Relaxed surfaces of CuAlHg2Te4 (I-4)

Miller indices refer to the conventional cell with roughly a = 6.3 Å, c = 12.4 Å. A slab's termination, or an adsorbate's site, needn't be the most stable one. Unless it was free, the lattice is the bulk crystal's, which may come from another functional.

A (102) slab (5 Al, 5 Cu, 10 Hg and 20 Te atoms), relaxed in r2SCAN+rVV10 with the first 8 atoms held:
40
Lattice="6.2824 0 0 0 17.6449 0 0 0 23.3676" pbc="T T F"
Te 1.545 0.088 11.541
Al 3.141 2.174 11.71
Te 1.774 4.424 11.718
Cu 3.141 6.586 11.71
Hg 3.141 10.997 11.71
Hg 3.141 15.408 11.71
Te 1.596 8.621 11.827
Te 1.367 13.21 11.753
Te 1.222 0.008 7.033
Te 1.663 8.837 7.022
Te 1.487 4.605 7.072
Te 1.352 13.067 7.271
Hg 2.648 2.155 7.867
Al 2.707 6.692 7.927
Cu 2.623 10.998 7.889
Hg 2.644 15.467 7.885
Te 4.656 11.145 9.344
Hg 0.179 9.012 9.406
Cu 0.153 17.614 9.351
Hg 6.247 4.374 9.515
Al 6.271 13.227 9.464
Te 4.929 15.505 9.514
Te 4.775 1.982 9.633
Te 4.626 6.714 9.613
Te 4.776 6.597 13.708
Al 6.26 8.75 13.937
Te 4.969 11.057 13.894
Hg 0.043 0.072 13.972
Te 4.482 2.195 13.964
Cu 0.121 13.207 14.02
Te 4.778 15.234 14.011
Hg 0.197 4.255 14.111
Hg 2.719 10.98 15.49
Al 2.674 15.391 15.475
Cu 2.588 2.073 15.612
Hg 2.743 6.322 15.573
Te 1.285 8.711 16.198
Te 1.414 13.301 16.25
Te 1.57 17.527 16.344
Te 1.49 4.11 16.553

A (110) slab (6 Al, 6 Cu, 12 Hg and 24 Te atoms), relaxed in r2SCAN+rVV10:
48
Lattice="8.8847 0 0 0 12.3881 0 0 0 27.587" pbc="T T F"
Te 2.128 1.793 6.895
Te 6.391 8.073 7.006
Cu 0.781 0.166 8.034
Hg 7.943 6.231 8.019
Te 4.258 4.751 8.995
Al 2.326 2.91 9.117
Te 0.026 10.551 9.181
Te 4.655 11.159 9.163
Al 6.523 9.322 9.272
Te 0.109 4.446 9.686
Hg 6.359 3.305 9.935
Hg 2.678 9.545 9.992
Te 2.471 1.565 11.418
Te 6.74 7.752 11.421
Hg 0.234 12.281 11.356
Hg 4.496 6.006 11.515
Cu 4.425 12.26 11.473
Cu 8.749 6.167 11.579
Te 2.048 7.542 11.746
Te 6.586 1.287 11.773
Te 4.27 10.803 13.608
Te 8.711 4.694 13.704
Al 6.695 2.99 13.782
Hg 2.179 3.116 13.779
Al 2.19 9.184 13.805
Hg 6.706 9.31 13.809
Te 0.174 10.889 13.883
Te 4.615 4.609 13.979
Te 6.836 1.348 15.841
Te 2.299 7.481 15.814
Cu 0.135 12.361 16.008
Cu 4.46 6.066 16.114
Hg 4.389 12.2 16.072
Te 2.145 1.558 16.166
Hg 8.651 6.087 16.231
Te 6.414 7.759 16.17
Hg 6.207 3.351 17.595
Hg 2.525 9.499 17.652
Te 8.775 10.64 17.901
Al 2.361 3.128 18.315
Te 8.859 4.357 18.406
Te 4.23 4.965 18.424
Al 6.559 9.104 18.47
Te 4.626 10.945 18.592
Hg 0.942 0.037 19.568
Cu 8.103 6.36 19.553
Te 2.494 1.879 20.581
Te 6.756 7.987 20.693

A (102) slab (10 Al, 10 Cu, 20 Hg and 40 Te atoms), relaxed in r2SCAN+rVV10 with the first 32 atoms held:
80
Lattice="6.2824 0 0 0 35.2897 0 0 0 25.2869" pbc="T T F"
Te 1.545 0.088 11.541
Te 1.545 17.733 11.541
Al 3.141 2.174 11.71
Te 1.774 4.424 11.718
Cu 3.141 6.586 11.71
Hg 3.141 10.997 11.71
Hg 3.141 15.408 11.71
Al 3.141 19.819 11.71
Te 1.774 22.068 11.718
Cu 3.141 24.23 11.71
Hg 3.141 28.642 11.71
Hg 3.141 33.053 11.71
Te 1.596 8.621 11.827
Te 1.367 13.21 11.753
Te 1.596 26.265 11.827
Te 1.367 30.855 11.753
Te 4.687 6.674 13.746
Te 4.687 24.319 13.746
Hg 0 4.349 13.915
Al 0 8.76 13.915
Te 4.916 11.009 13.923
Cu 0 13.171 13.915
Hg 0 17.582 13.915
Hg 0 21.994 13.915
Al 0 26.405 13.915
Te 4.916 28.654 13.923
Cu 0 30.816 13.915
Hg 0 35.227 13.915
Te 4.508 2.151 13.959
Te 4.737 15.206 14.032
Te 4.508 19.796 13.959
Te 4.737 32.851 14.032
Te 1.218 0.029 7.031
Te 1.504 4.621 7.046
Te 1.646 8.841 7.045
Te 1.144 17.636 7.061
Te 1.562 26.587 7.052
Te 1.302 13.048 7.261
Te 1.337 30.764 7.251
Hg 2.656 2.166 7.858
Al 2.712 6.698 7.934
Cu 2.601 11.003 7.901
Hg 2.614 15.401 7.903
Cu 2.609 28.71 7.9
Hg 2.654 33.14 7.891
Hg 3.034 19.065 8.18
Al 2.553 24.593 8.234
Hg 1.001 22.686 8.921
Te 4.64 11.175 9.346
Hg 0.146 9.019 9.423
Cu 0.043 17.785 9.417
Te 4.644 28.831 9.351
Cu 0.155 35.274 9.352
Hg 0.002 4.374 9.491
Al 6.253 13.261 9.478
Te 4.916 15.563 9.508
Hg 6.275 26.565 9.47
Al 0.001 30.89 9.462
Te 4.932 33.167 9.523
Te 4.776 2 9.63
Te 4.63 6.707 9.62
Te 4.649 24.227 9.597
Te 4.961 19.998 9.723
Cu 2.551 2.066 15.537
Hg 2.632 11.079 15.509
Al 2.644 15.555 15.505
Hg 2.667 28.533 15.546
Al 2.622 33.009 15.49
Hg 2.622 6.315 15.594
Cu 2.9 20.044 15.999
Hg 2.957 23.922 16.05
Te 1.257 8.763 16.202
Te 1.341 13.432 16.159
Te 1.288 26.221 16.224
Te 1.346 30.896 16.165
Te 1.628 17.761 16.279
Te 1.542 35.167 16.309
Te 1.345 4.074 16.391
Te 0.695 21.688 16.627
Te 4.138 21.77 17.4

A (101) slab (6 Al, 6 Cu, 12 Hg and 24 Te atoms), relaxed in r2SCAN+rVV10 with the first 22 atoms held:
48
Lattice="6.2824 0 0 0 13.8901 0 0 0 31.0693" pbc="T T F"
Te 4.508 0.612 12.072
Te 1.367 7.557 12.072
Hg 3.141 5.445 12.733
Hg 0 12.39 12.733
Te 1.596 3.229 13.599
Te 4.737 10.174 13.599
Cu 3.141 1.262 14.134
Cu 0 8.207 14.134
Te 4.916 6.159 14.828
Te 1.774 13.105 14.828
Al 0 4.024 15.535
Al 3.141 10.969 15.535
Te 4.687 1.992 16.037
Te 1.545 8.937 16.037
Hg 3.141 6.786 16.935
Hg 0 13.731 16.935
Te 1.367 4.716 17.675
Te 4.508 11.661 17.675
Hg 3.141 2.603 18.336
Hg 0 9.548 18.336
Te 1.596 0.387 19.202
Te 4.737 7.332 19.202
Te 4.498 13.096 7.714
Te 1.202 5.913 7.854
Hg 3.078 7.72 8.295
Te 1.668 1.934 8.955
Cu 5.906 11.611 9.029
Cu 2.63 4.244 9.126
Te 5.113 9.135 9.284
Al 3.281 0.028 9.75
Al 6.217 6.795 9.994
Te 4.681 4.738 10.507
Te 1.598 11.892 10.479
Hg 0.171 2.437 11.17
Hg 3.091 9.716 11.324
Cu 0.128 5.467 19.808
Cu 3.252 12.412 19.784
Te 5.044 3.297 20.396
Te 1.823 10.3 20.401
Al 3.122 8.123 21.101
Al 0.035 1.062 21.211
Te 1.907 5.846 21.673
Hg 5.911 10.945 21.917
Te 4.456 13.22 21.89
Hg 3.121 2.701 22.177
Hg 6.216 7.219 22.723
Te 4.32 8.945 23.34
Te 1.105 1.653 23.499

A (103) slab (3 Al, 3 Cu, 6 Hg and 12 Te atoms), relaxed in r2SCAN+rVV10 with the first 10 atoms held:
24
Lattice="6.2824 0 0 -3.1412 11.277 0 0 0 24.1973" pbc="T T F"
Te 1.774 3.905 10.166
Cu 3.141 6.027 10.581
Te 1.596 8 11.094
Hg 3.141 10.353 11.443
Te 4.508 1.238 11.919
Hg 0 3.402 12.306
Te 4.687 5.715 12.595
Al 0 7.728 13.169
Te -1.367 9.932 13.617
Cu 3.141 0.777 14.031
Te 4.314 2.051 7.396
Te 4.133 6.354 8.148
Cu 6.084 0.654 8.213
Hg -0.508 4.16 8.592
Te -1.457 10.782 9.183
Hg -0.444 7.959 9.343
Al 3.125 1.648 9.691
Te 1.639 2.815 14.501
Hg 3.19 5.304 15.065
Hg 2.621 9.612 15.164
Te 1.199 7.266 15.452
Al -0.5 2.694 15.942
Te 4.486 0.509 16.247
Te 4.89 4.695 17.153
